Relaxed structures from a DFT study of Mn on Zr's site in free-standing monolayer 1T-ZrS2

They can include metastable forms and reference structures, such as a clean host or a free molecule. Learned potentials proposed many of the starting structures, and made any amorphous part.

A slab (MnS72Zr35, charge +2, net moment 3 μB), relaxed in r2SCAN+rVV10:
108
Lattice="22.0701 0 0 -11.035 19.1132 0 0 0 19" pbc="T T F"
S 1.71 0.986 7.99
S 20.388 1.039 8.039
S 5.569 1.095 7.954
S 16.542 1.106 8.021
S 0.004 4.196 8.028
S 3.734 4.274 7.954
S 7.43 4.289 8.027
S 18.262 4.328 7.955
S 12.88 13.65 7.957
S 5.518 13.8 8.025
S 9.23 13.77 8.022
S -7.4 17.017 8.031
S 3.676 16.99 8.024
S 7.361 16.991 7.951
S 11.096 17.133 8.039
S 9.198 1.065 8.062
S 12.873 1.085 8.066
S 11.066 4.274 8.102
S 14.71 4.279 8.126
S -1.865 7.423 8.104
S 1.834 7.417 8.062
S 5.522 7.432 8.061
S 9.236 7.445 8.102
S -3.698 10.606 8.123
S -0.007 10.613 8.079
S 3.674 10.61 8.061
S 7.377 10.604 8.066
S 11.062 10.599 8.127
S -5.539 13.785 8.105
S -1.847 13.799 8.079
S 1.828 13.797 8.061
S -3.695 16.992 8.063
S -0.009 16.988 8.061
S 12.892 7.442 8.167
S 16.541 7.436 8.154
S 14.711 10.606 8.155
Zr 20.011 3.288 9.183
Zr 12.854 15.684 9.186
Zr 3.75 0.101 9.284
Zr 1.962 3.197 9.283
Mn 10.982 19.082 9.304
Zr 18.418 0.004 9.369
Zr 5.585 3.224 9.421
Zr 5.533 15.935 9.445
Zr 9.213 15.947 9.367
Zr 9.216 3.192 9.508
Zr 12.854 3.185 9.544
Zr 0.009 6.348 9.492
Zr 3.696 6.407 9.506
Zr 7.374 6.384 9.508
Zr 9.187 9.538 9.544
Zr -1.818 9.564 9.521
Zr 1.838 9.553 9.501
Zr 5.525 9.575 9.49
Zr 0.008 12.746 9.528
Zr 3.677 12.746 9.489
Zr -3.661 12.755 9.521
Zr 7.345 12.763 9.453
Zr -5.532 15.945 9.493
Zr -1.842 15.927 9.502
Zr 1.842 15.924 9.489
Zr -3.639 19.11 9.507
Zr 0.02 19.109 9.491
Zr 3.692 19.091 9.453
Zr 16.472 3.168 9.562
Zr -3.696 6.437 9.599
Zr 11.044 6.375 9.587
Zr 14.703 6.371 9.623
Zr 12.87 9.546 9.624
Zr 16.551 9.555 9.586
Zr -7.308 12.692 9.601
Zr 10.98 12.68 9.564
S 9.326 18.125 10.717
S 18.489 2.14 10.819
S 3.744 2.161 10.794
S 11.097 14.94 10.822
S 7.346 2.132 10.91
S -1.83 5.161 10.865
S 1.839 5.189 10.867
S 5.52 5.295 10.909
S 0.012 8.45 10.943
S 3.679 8.479 10.941
S 1.853 11.674 10.942
S 5.531 11.698 10.919
S -7.479 14.946 10.868
S -3.71 14.897 10.944
S 0.002 14.879 10.942
S 3.71 14.883 10.905
S 7.411 14.917 10.863
S -5.622 18.111 10.868
S -1.852 18.058 10.942
S 1.863 18.053 10.919
S 5.59 18.071 10.864
S 0.502 1.482 11.017
S 11.032 2.106 10.959
S 14.723 2.081 10.966
S 9.178 5.298 10.971
S 12.867 5.286 11.025
S 16.575 5.28 11.005
S -3.651 8.496 11.019
S 7.341 8.499 10.958
S 11.012 8.498 11.025
S 14.727 8.501 11.049
S -5.502 11.702 11.02
S -1.833 11.682 10.965
S 9.164 11.708 10.967
S 12.861 11.712 11.007
S -9.504 18.814 11.021

A slab (MnS72Zr35, net moment 3 μB), relaxed in r2SCAN+rVV10:
108
Lattice="22.0701 0 0 -11.035 19.1132 0 0 0 19" pbc="T T F"
S 7.349 4.243 8.042
S 11.035 4.242 8.041
S 14.721 4.243 8.042
S 9.192 7.436 8.041
S 12.878 7.436 8.041
S 11.035 10.628 8.043
S 1.698 0.981 8.121
S 5.485 1.048 8.051
S 9.187 1.05 8.057
S 12.883 1.05 8.057
S 16.585 1.047 8.051
S 20.371 0.981 8.12
S 0 4.243 8.065
S 3.65 4.226 8.051
S 18.421 4.226 8.051
S -1.83 7.428 8.075
S 1.831 7.428 8.075
S 5.503 7.431 8.056
S 16.567 7.431 8.055
S -3.672 10.623 8.075
S 0 10.619 8.082
S 3.672 10.622 8.075
S 7.351 10.633 8.056
S 14.719 10.633 8.056
S -5.518 13.814 8.076
S -1.839 13.805 8.083
S 1.839 13.804 8.083
S 5.518 13.815 8.076
S 9.2 13.84 8.052
S 12.87 13.84 8.052
S -7.361 16.991 8.065
S -3.687 16.985 8.076
S 0 16.982 8.076
S 3.687 16.985 8.077
S 7.361 16.991 8.065
S 11.035 17.152 8.123
Mn 0 0 9.499
Zr 3.632 0 9.498
Zr 7.34 0.001 9.5
Zr 11.035 0 9.5
Zr 14.73 0.001 9.501
Zr 18.437 0.001 9.498
Zr -1.816 3.144 9.499
Zr 1.815 3.147 9.499
Zr 5.5 3.176 9.477
Zr 9.19 3.184 9.48
Zr 12.879 3.183 9.48
Zr 16.568 3.178 9.475
Zr -3.669 6.356 9.498
Zr 0 6.353 9.521
Zr 3.671 6.357 9.498
Zr 7.353 6.368 9.48
Zr 11.036 6.371 9.475
Zr 14.718 6.369 9.48
Zr -5.517 9.556 9.499
Zr -1.839 9.552 9.519
Zr 1.838 9.551 9.519
Zr 5.518 9.557 9.5
Zr 9.197 9.562 9.48
Zr 12.874 9.563 9.48
Zr -3.683 12.746 9.519
Zr 0 12.742 9.525
Zr 3.682 12.745 9.52
Zr -7.365 12.757 9.5
Zr 7.365 12.756 9.499
Zr 11.034 12.761 9.478
Zr -5.534 15.938 9.522
Zr -1.845 15.93 9.52
Zr 1.843 15.93 9.52
Zr 5.532 15.937 9.522
Zr -9.22 15.966 9.5
Zr 9.216 15.968 9.501
S 0 1.962 10.876
S 3.674 2.121 10.933
S 7.347 2.128 10.923
S 11.035 2.131 10.925
S 14.723 2.129 10.923
S 18.397 2.121 10.932
S -1.836 5.274 10.946
S 1.835 5.274 10.947
S 5.516 5.299 10.923
S 9.196 5.309 10.917
S 12.875 5.309 10.917
S 16.553 5.299 10.922
S -3.684 8.481 10.942
S 3.684 8.48 10.942
S 7.363 8.491 10.924
S 11.035 8.495 10.917
S 14.707 8.491 10.924
S -5.533 11.682 10.943
S 5.533 11.683 10.943
S 9.204 11.686 10.924
S 12.866 11.686 10.924
S -7.386 14.887 10.948
S 7.386 14.887 10.948
S 11.035 14.871 10.934
S -9.337 18.133 10.876
S -5.551 18.066 10.947
S -1.849 18.064 10.943
S 1.848 18.064 10.944
S 5.551 18.066 10.947
S 9.336 18.133 10.876
S 0 8.486 10.956
S -1.844 11.678 10.958
S 1.844 11.678 10.958
S -3.686 14.87 10.957
S 0 14.871 10.959
S 3.686 14.87 10.958

A slab (MnS72Zr35, charge +1, net moment 2 μB), relaxed in r2SCAN+rVV10:
108
Lattice="22.0701 0 0 -11.035 19.1132 0 0 0 19" pbc="T T F"
S 5.483 1.045 8.049
S 3.649 4.223 8.048
S 7.351 4.242 8.042
S 11.038 4.242 8.046
S 14.723 4.241 8.049
S 9.195 7.435 8.046
S 12.88 7.434 8.048
S 11.037 10.626 8.049
S 1.697 0.977 8.119
S 9.189 1.05 8.055
S 12.888 1.05 8.06
S 16.588 1.047 8.058
S 20.373 0.978 8.125
S -0.001 4.239 8.063
S 18.421 4.222 8.054
S -1.832 7.423 8.072
S 1.831 7.424 8.071
S 5.505 7.429 8.056
S 16.567 7.427 8.059
S -3.674 10.618 8.07
S 0.002 10.615 8.074
S 3.676 10.621 8.072
S 7.355 10.632 8.06
S 14.718 10.629 8.058
S -5.521 13.812 8.071
S -1.839 13.803 8.073
S 1.844 13.804 8.077
S 5.523 13.816 8.078
S 9.202 13.838 8.056
S 12.869 13.838 8.054
S -7.363 16.991 8.063
S -3.688 16.984 8.069
S 0.003 16.983 8.071
S 3.693 16.985 8.078
S 7.364 16.993 8.07
S 11.035 17.149 8.122
Mn 0.001 0 9.502
Zr 3.634 -0.002 9.499
Zr 7.341 -0.001 9.495
Zr 11.036 -0.002 9.5
Zr 14.73 -0.002 9.505
Zr 18.437 -0.001 9.506
Zr -1.819 3.149 9.502
Zr 1.817 3.145 9.498
Zr 5.503 3.175 9.474
Zr 9.192 3.182 9.482
Zr 12.88 3.182 9.486
Zr 16.569 3.175 9.486
Zr -3.67 6.358 9.501
Zr 0.002 6.351 9.516
Zr 3.672 6.355 9.496
Zr 7.354 6.366 9.482
Zr 11.036 6.37 9.483
Zr 14.718 6.367 9.487
Zr -1.837 9.55 9.513
Zr 1.839 9.549 9.514
Zr -5.517 9.556 9.5
Zr 5.519 9.555 9.5
Zr 9.198 9.561 9.487
Zr 12.875 9.561 9.487
Zr -3.682 12.744 9.512
Zr 0.001 12.741 9.515
Zr 3.684 12.743 9.518
Zr -7.364 12.755 9.501
Zr 7.367 12.755 9.504
Zr 11.036 12.76 9.483
Zr -5.533 15.936 9.516
Zr -1.844 15.928 9.512
Zr 1.844 15.928 9.517
Zr 5.533 15.934 9.527
Zr -9.217 15.964 9.501
Zr 9.219 15.967 9.504
S 0.002 1.959 10.879
S 3.673 2.119 10.932
S 7.345 2.125 10.922
S 11.034 2.127 10.927
S 14.724 2.126 10.931
S 18.4 2.121 10.94
S -1.832 5.273 10.948
S 1.835 5.271 10.945
S 5.515 5.295 10.922
S 9.194 5.306 10.921
S 12.876 5.307 10.925
S 16.557 5.299 10.929
S -3.68 8.481 10.942
S 3.683 8.478 10.94
S 7.361 8.489 10.928
S 11.036 8.494 10.925
S 14.711 8.491 10.93
S -5.529 11.682 10.941
S 5.531 11.68 10.944
S 9.205 11.686 10.93
S 12.869 11.686 10.929
S -7.382 14.886 10.947
S 11.038 14.872 10.939
S -9.334 18.131 10.88
S -5.549 18.063 10.944
S -1.85 18.06 10.939
S 1.847 18.06 10.944
S 9.34 18.132 10.883
S 0.001 8.485 10.952
S -1.842 11.677 10.951
S 1.842 11.676 10.953
S -3.685 14.868 10.95
S -0.001 14.867 10.952
S 3.685 14.868 10.958
S 7.388 14.886 10.952
S 5.552 18.065 10.954

A slab (MnS72Zr35, charge +1, net moment 4 μB), relaxed in r2SCAN+rVV10:
108
Lattice="22.0701 0 0 -11.035 19.1132 0 0 0 19" pbc="T T F"
S 7.348 4.242 8.041
S 11.035 4.241 8.039
S 14.723 4.241 8.041
S 9.191 7.435 8.039
S 12.879 7.435 8.039
S 11.035 10.628 8.041
S 1.696 0.979 8.124
S 5.483 1.046 8.052
S 9.186 1.048 8.055
S 12.884 1.048 8.055
S 16.587 1.046 8.052
S 20.373 0.98 8.123
S 0 4.241 8.068
S 3.648 4.225 8.053
S 18.423 4.225 8.053
S -1.83 7.427 8.078
S 1.83 7.426 8.077
S 5.502 7.43 8.056
S 16.569 7.43 8.056
S -3.671 10.622 8.076
S 0 10.617 8.084
S 3.672 10.621 8.076
S 7.35 10.632 8.056
S 14.72 10.633 8.056
S -5.518 13.814 8.077
S -1.839 13.804 8.083
S 1.839 13.803 8.083
S 5.518 13.815 8.076
S 9.2 13.841 8.053
S 12.871 13.841 8.052
S -7.362 16.992 8.066
S -3.688 16.984 8.076
S 0 16.981 8.075
S 3.689 16.984 8.076
S 7.364 16.992 8.067
S 11.035 17.153 8.124
Mn 0 -0.001 9.502
Zr 3.633 0 9.5
Zr 7.341 0 9.5
Zr 11.035 -0.001 9.499
Zr 14.73 -0.001 9.5
Zr 18.437 0 9.501
Zr -1.816 3.145 9.503
Zr 1.816 3.147 9.503
Zr 5.501 3.176 9.478
Zr 9.191 3.183 9.479
Zr 12.879 3.182 9.478
Zr 16.568 3.176 9.477
Zr -3.67 6.356 9.501
Zr 0 6.352 9.525
Zr 3.671 6.357 9.501
Zr 7.353 6.367 9.479
Zr 11.036 6.37 9.473
Zr 14.718 6.368 9.479
Zr -5.517 9.556 9.5
Zr -1.839 9.551 9.523
Zr 1.838 9.55 9.522
Zr 5.518 9.556 9.5
Zr 9.197 9.561 9.479
Zr 12.874 9.563 9.479
Zr -3.683 12.745 9.522
Zr 0 12.741 9.526
Zr 3.683 12.744 9.521
Zr -7.364 12.755 9.501
Zr 7.366 12.756 9.499
Zr 11.034 12.761 9.477
Zr -5.534 15.937 9.523
Zr -1.845 15.929 9.521
Zr 1.843 15.929 9.52
Zr 5.532 15.936 9.523
Zr -9.219 15.965 9.501
Zr 9.216 15.968 9.504
S 0 1.959 10.881
S 3.673 2.119 10.936
S 7.347 2.128 10.924
S 11.035 2.131 10.924
S 14.723 2.128 10.924
S 18.397 2.12 10.936
S 5.517 5.298 10.924
S 9.196 5.308 10.916
S 12.875 5.308 10.916
S 16.553 5.298 10.924
S -3.685 8.48 10.945
S 3.685 8.479 10.945
S 7.364 8.49 10.924
S 11.035 8.494 10.916
S 14.707 8.49 10.924
S -5.533 11.681 10.945
S 5.533 11.682 10.944
S 9.205 11.685 10.924
S 12.865 11.685 10.924
S -7.386 14.887 10.949
S 7.386 14.886 10.949
S 11.036 14.871 10.936
S -9.338 18.133 10.879
S -5.551 18.066 10.949
S -1.849 18.064 10.944
S 1.848 18.063 10.944
S 5.551 18.066 10.948
S 9.337 18.133 10.881
S -1.836 5.272 10.95
S 1.835 5.272 10.951
S 0 8.485 10.96
S -1.843 11.677 10.961
S 1.844 11.677 10.961
S -3.686 14.87 10.959
S 0 14.871 10.96
S 3.687 14.87 10.959

A slab (MnS72Zr35, charge +1, net moment 4 μB), relaxed in r2SCAN+rVV10:
108
Lattice="22.0701 0 0 -11.035 19.1132 0 0 0 19" pbc="T T F"
S 1.909 1.101 7.869
S 5.646 1.11 7.966
S 3.785 4.334 7.965
S 20.283 1.021 8.129
S 9.223 1.066 8.136
S -0.025 4.204 8.08
S 7.473 4.315 8.067
S 18.258 4.312 8.06
S 1.833 7.431 8.136
S 5.535 7.455 8.136
S 12.863 13.654 8.062
S -7.406 16.989 8.082
S -3.683 16.985 8.138
S 11.026 17.053 8.13
S 12.877 1.079 8.171
S 16.553 1.072 8.187
S 11.086 4.28 8.177
S 14.72 4.27 8.221
S -1.868 7.422 8.188
S 12.901 7.449 8.247
S 16.548 7.433 8.238
S 9.249 7.462 8.178
S -3.697 10.608 8.209
S -0.008 10.617 8.176
S 3.67 10.622 8.167
S 7.374 10.613 8.173
S 11.058 10.614 8.224
S 14.711 10.616 8.24
S -5.542 13.784 8.191
S -1.845 13.798 8.177
S 1.827 13.797 8.186
S 5.503 13.811 8.169
S 9.205 13.799 8.19
S -0.002 16.981 8.167
S 3.677 16.973 8.168
S 7.354 16.987 8.166
Zr 3.74 0.139 9.229
Zr 1.991 3.17 9.226
Zr 20.017 3.251 9.268
Zr 12.824 15.709 9.269
Mn 10.947 19.062 9.334
Zr 5.601 3.234 9.414
Zr 7.388 0.005 9.573
Zr 9.224 3.193 9.571
Zr 12.858 3.183 9.634
Zr 0.021 6.329 9.57
Zr 3.699 6.396 9.572
Zr 7.377 6.392 9.571
Zr 1.838 9.545 9.596
Zr 9.186 9.544 9.637
Zr -1.818 9.556 9.609
Zr 5.524 9.576 9.589
Zr 0.003 12.744 9.637
Zr 3.673 12.741 9.624
Zr -3.668 12.761 9.61
Zr 7.345 12.771 9.578
Zr -1.85 15.933 9.597
Zr 1.835 15.925 9.624
Zr 5.522 15.931 9.628
Zr -5.544 15.967 9.573
Zr 9.194 15.989 9.642
Zr 0.02 19.109 9.589
Zr 3.698 19.089 9.575
Zr 7.41 19.081 9.64
Zr 16.476 3.148 9.667
Zr -3.686 6.423 9.691
Zr 11.049 6.379 9.661
Zr 14.711 6.37 9.705
Zr -5.518 9.556 9.664
Zr 12.872 9.555 9.707
Zr -7.316 12.71 9.694
Zr 10.964 12.695 9.671
S 3.763 2.174 10.78
S -1.816 5.16 10.947
S 1.864 5.168 10.894
S -7.474 14.961 10.949
S -5.628 18.144 10.896
S 0.541 1.5 11
S 11.026 2.118 11.046
S 7.343 2.153 10.957
S 18.49 2.18 10.967
S 5.536 5.284 10.956
S 9.184 5.302 11.038
S 0.009 8.438 11.028
S 3.68 8.468 11.026
S 7.347 8.489 11.047
S 5.519 11.676 11.041
S -3.722 14.902 11.03
S 11.133 14.924 10.969
S 9.167 18.036 11.036
S -1.861 18.066 11.027
S 1.836 18.055 11.04
S 5.512 18.057 11.049
S -9.465 18.832 11.001
S 14.709 2.094 11.08
S 12.868 5.294 11.108
S 16.573 5.29 11.098
S -3.654 8.494 11.104
S 11.019 8.496 11.109
S 14.729 8.503 11.131
S -5.506 11.701 11.105
S -1.848 11.675 11.059
S 1.835 11.658 11.055
S 9.168 11.692 11.083
S 12.868 11.707 11.101
S -0.021 14.873 11.055
S 3.674 14.863 11.058
S 7.357 14.859 11.051

A slab (MnS72Zr35, charge -1, net moment 4 μB), relaxed in r2SCAN+rVV10:
108
Lattice="22.0701 0 0 -11.035 19.1132 0 0 0 19" pbc="T T F"
S 1.87 1.081 7.897
S 5.564 1.067 7.961
S 9.213 1.051 8.035
S 11.057 4.249 8.033
S -0.042 4.253 8.006
S 3.706 4.286 7.961
S 7.386 4.265 7.993
S 1.828 7.442 8.049
S 12.888 7.441 8.043
S 5.517 7.454 8.035
S 9.208 7.452 8.033
S -7.373 16.95 8.007
S -3.677 16.977 8.05
S 12.892 1.049 8.072
S 16.601 1.015 8.131
S 14.731 4.236 8.057
S 18.406 4.217 8.065
S -1.839 7.431 8.064
S 16.568 7.431 8.059
S -3.675 10.621 8.072
S -0.005 10.622 8.08
S 3.672 10.634 8.08
S 7.354 10.641 8.072
S 11.034 10.64 8.058
S 14.719 10.634 8.059
S -5.52 13.806 8.065
S -1.84 13.799 8.08
S 1.839 13.805 8.105
S 5.509 13.825 8.123
S 12.854 13.833 8.067
S 9.18 13.87 8.132
S 0.009 16.977 8.081
S 3.691 16.972 8.123
S 20.296 0.95 8.168
S 7.358 16.989 8.191
S 10.97 17.104 8.17
Zr 3.623 0.039 9.312
Zr 1.844 3.118 9.312
Zr 5.515 3.185 9.399
Mn -0.002 -0.001 9.502
Zr 7.336 -0.001 9.471
Zr 11.035 0 9.501
Zr 14.734 0.003 9.532
Zr -1.785 3.091 9.501
Zr 9.198 3.184 9.451
Zr 12.887 3.184 9.493
Zr 16.582 3.164 9.499
Zr -3.657 6.335 9.5
Zr 0.005 6.333 9.501
Zr 3.666 6.355 9.47
Zr 7.357 6.375 9.45
Zr 11.042 6.375 9.47
Zr 14.729 6.368 9.484
Zr -1.844 9.541 9.518
Zr 1.834 9.545 9.508
Zr -5.517 9.557 9.5
Zr 5.517 9.557 9.501
Zr 9.201 9.569 9.493
Zr 12.878 9.573 9.484
Zr -3.694 12.747 9.518
Zr -0.007 12.739 9.532
Zr -7.377 12.779 9.501
Zr 7.369 12.759 9.532
Zr 11.03 12.781 9.501
Zr -1.853 15.93 9.509
Zr -9.251 16.021 9.502
Zr -5.548 15.952 9.502
Zr 3.678 12.739 9.552
Zr 1.835 15.93 9.551
Zr 5.518 15.929 9.603
Zr 9.188 15.996 9.689
Zr 7.411 19.076 9.688
S 0.065 2.011 10.832
S 3.678 2.124 10.811
S -9.263 18.166 10.831
S 7.343 2.142 10.879
S 11.026 2.138 10.922
S 1.855 5.244 10.87
S -1.82 5.282 10.935
S 5.526 5.29 10.879
S 9.195 5.31 10.897
S 12.875 5.316 10.922
S 16.555 5.308 10.936
S -3.684 8.48 10.942
S 0.001 8.474 10.943
S 3.681 8.473 10.93
S 7.363 8.48 10.921
S 11.04 8.493 10.922
S 14.71 8.493 10.93
S -5.534 11.683 10.943
S 12.874 11.683 10.937
S -7.372 14.898 10.936
S -3.696 14.878 10.944
S -5.567 18.099 10.871
S -1.857 18.066 10.931
S 14.712 2.138 10.952
S 18.409 2.163 10.994
S -1.853 11.673 10.958
S 1.827 11.662 10.969
S 5.518 11.66 10.967
S 9.206 11.672 10.953
S 3.65 14.85 11.008
S 7.33 14.829 11.041
S -0.022 14.865 10.969
S 11.077 14.861 10.995
S 5.471 18.048 11.04
S 1.822 18.063 10.967
S 9.165 18.035 11.103

A slab (MnS72Zr35, charge -2, net moment 5 μB), relaxed in r2SCAN+rVV10:
108
Lattice="22.0701 0 0 -11.035 19.1132 0 0 0 19" pbc="T T F"
S 9.198 1.044 8.045
S 12.872 1.044 8.044
S 16.545 1.049 8.046
S 5.526 1.05 8.046
S 7.356 4.248 8.017
S 11.035 4.242 8.01
S 14.715 4.248 8.015
S 3.672 4.262 8.047
S 18.399 4.261 8.047
S 5.503 7.445 8.048
S 9.19 7.437 8.013
S 12.879 7.437 8.011
S 16.567 7.445 8.046
S 7.34 10.625 8.049
S 11.035 10.62 8.019
S 14.73 10.626 8.048
S 9.18 13.801 8.049
S 12.889 13.803 8.049
S 1.866 1.077 8.051
S 20.204 1.077 8.052
S 0 4.267 8.066
S -1.824 7.445 8.088
S 1.825 7.445 8.089
S -3.662 10.628 8.088
S 0.001 10.624 8.11
S 3.663 10.627 8.09
S -5.5 13.81 8.088
S -1.834 13.8 8.109
S 1.835 13.8 8.109
S 5.501 13.81 8.089
S -7.34 16.979 8.066
S -3.676 16.971 8.086
S 0 16.97 8.085
S 3.676 16.97 8.086
S 7.34 16.979 8.067
S 11.034 16.958 8.052
Zr 16.58 3.17 9.449
Zr 11.035 6.372 9.442
Mn -0.001 0 9.505
Zr 3.584 0 9.501
Zr 7.321 0 9.499
Zr 11.036 0 9.497
Zr 14.75 0 9.498
Zr 18.486 0.001 9.504
Zr -1.792 3.104 9.504
Zr 1.792 3.104 9.502
Zr 5.49 3.169 9.45
Zr 9.187 3.178 9.454
Zr 12.883 3.178 9.453
Zr -3.66 6.339 9.501
Zr 3.661 6.339 9.502
Zr 7.345 6.367 9.457
Zr 14.725 6.368 9.454
Zr -1.842 9.544 9.545
Zr 1.841 9.545 9.548
Zr -5.518 9.557 9.501
Zr 5.517 9.556 9.504
Zr 9.194 9.568 9.457
Zr 12.877 9.57 9.457
Zr -3.69 12.746 9.546
Zr 3.69 12.746 9.547
Zr -7.375 12.775 9.502
Zr 7.375 12.773 9.503
Zr 11.034 12.774 9.453
Zr -1.848 15.935 9.544
Zr 1.848 15.935 9.543
Zr -9.244 16.009 9.503
Zr 9.241 16.009 9.504
Zr 0.001 6.339 9.554
Zr 0 12.742 9.558
Zr -5.546 15.945 9.552
Zr 5.545 15.944 9.553
S 3.696 2.134 10.938
S 7.361 2.142 10.913
S 11.036 2.142 10.91
S 14.709 2.143 10.912
S 18.374 2.134 10.938
S 5.536 5.303 10.915
S 9.202 5.312 10.891
S 12.869 5.312 10.889
S 16.534 5.303 10.913
S 7.373 8.485 10.915
S 11.035 8.488 10.892
S 14.698 8.485 10.913
S 9.21 11.668 10.917
S 12.86 11.667 10.916
S 11.036 14.846 10.94
S 0.001 2.155 10.955
S -1.855 5.312 10.957
S 1.855 5.312 10.957
S -3.695 8.488 10.955
S 0 8.495 10.986
S 3.695 8.488 10.957
S -5.531 11.669 10.955
S -1.844 11.677 10.989
S 1.844 11.678 10.99
S 5.531 11.669 10.957
S -7.362 14.852 10.957
S -3.678 14.866 10.984
S 0 14.873 10.988
S 3.678 14.867 10.984
S 7.362 14.852 10.958
S -9.168 18.036 10.954
S 9.168 18.036 10.955
S -5.508 18.064 10.955
S -1.836 18.07 10.952
S 1.837 18.07 10.951
S 5.507 18.064 10.956

A slab (MnS72Zr35, charge -2, net moment 5 μB), relaxed in HSE06:
108
Lattice="22.0655 0 0 -11.0328 19.1093 0 0 0 19" pbc="T T F"
S 1.893 1.094 8.041
S 20.172 1.095 8.039
S 7.359 4.249 8.042
S 11.032 4.244 8.043
S 14.705 4.249 8.041
S 9.191 7.432 8.041
S 12.873 7.432 8.041
S 11.032 10.611 8.037
S 11.034 16.923 8.036
S 5.533 1.055 8.059
S 9.197 1.052 8.063
S 12.865 1.052 8.062
S 16.532 1.055 8.055
S 0 4.266 8.066
S 3.679 4.265 8.058
S 18.386 4.266 8.057
S -1.829 7.442 8.086
S 1.827 7.441 8.086
S 5.509 7.44 8.062
S 16.555 7.441 8.062
S -3.667 10.623 8.085
S -0.001 10.62 8.098
S 3.665 10.622 8.084
S 7.342 10.617 8.058
S 14.722 10.618 8.06
S -5.502 13.806 8.085
S -1.836 13.8 8.098
S 1.834 13.8 8.097
S 5.5 13.806 8.08
S 9.178 13.79 8.05
S 12.887 13.791 8.053
S -7.338 16.978 8.065
S -3.675 16.973 8.086
S -0.001 16.974 8.085
S 3.672 16.973 8.082
S 7.338 16.978 8.06
Mn 0 -0.001 9.491
Zr 3.586 -0.001 9.499
Zr 7.32 0.001 9.504
Zr 11.032 0.001 9.503
Zr 14.745 0.001 9.5
Zr 18.479 0.001 9.495
Zr -1.793 3.105 9.498
Zr 1.792 3.105 9.498
Zr 5.489 3.17 9.463
Zr 9.185 3.178 9.476
Zr 12.879 3.178 9.475
Zr 16.574 3.171 9.459
Zr -3.661 6.34 9.502
Zr -0.001 6.34 9.541
Zr 3.659 6.34 9.503
Zr 7.344 6.367 9.474
Zr 11.032 6.37 9.47
Zr 14.72 6.367 9.474
Zr -1.842 9.544 9.531
Zr 1.84 9.544 9.53
Zr -5.517 9.555 9.501
Zr 5.516 9.555 9.501
Zr 9.191 9.566 9.471
Zr 12.873 9.567 9.472
Zr -3.689 12.743 9.531
Zr -0.001 12.74 9.535
Zr 3.687 12.743 9.528
Zr -7.374 12.771 9.5
Zr 7.372 12.77 9.496
Zr 11.031 12.77 9.454
Zr -5.543 15.94 9.541
Zr -1.848 15.932 9.531
Zr 1.846 15.932 9.529
Zr 5.541 15.94 9.534
Zr -9.241 16.004 9.495
Zr 9.238 16.005 9.492
S 3.691 2.132 10.933
S 7.356 2.138 10.92
S 11.032 2.136 10.921
S 14.708 2.138 10.917
S 18.372 2.131 10.931
S -1.853 5.317 10.943
S 1.852 5.317 10.944
S 5.53 5.304 10.919
S 9.196 5.311 10.908
S 12.868 5.311 10.907
S 16.535 5.303 10.918
S -3.69 8.492 10.943
S 3.689 8.492 10.943
S 7.366 8.488 10.919
S 11.032 8.491 10.905
S 14.698 8.488 10.919
S -5.525 11.67 10.942
S 5.524 11.671 10.94
S 9.205 11.67 10.913
S 12.858 11.67 10.914
S -7.356 14.847 10.942
S 7.355 14.848 10.936
S 11.031 14.845 10.927
S 9.141 18.017 10.949
S -5.504 18.056 10.944
S -1.835 18.059 10.944
S 1.835 18.059 10.942
S 5.502 18.055 10.939
S -0.001 2.184 10.953
S 0 8.497 10.963
S -1.842 11.677 10.964
S 1.841 11.677 10.962
S -3.675 14.862 10.964
S 0 14.866 10.963
S 3.675 14.862 10.96
S -9.142 18.016 10.952
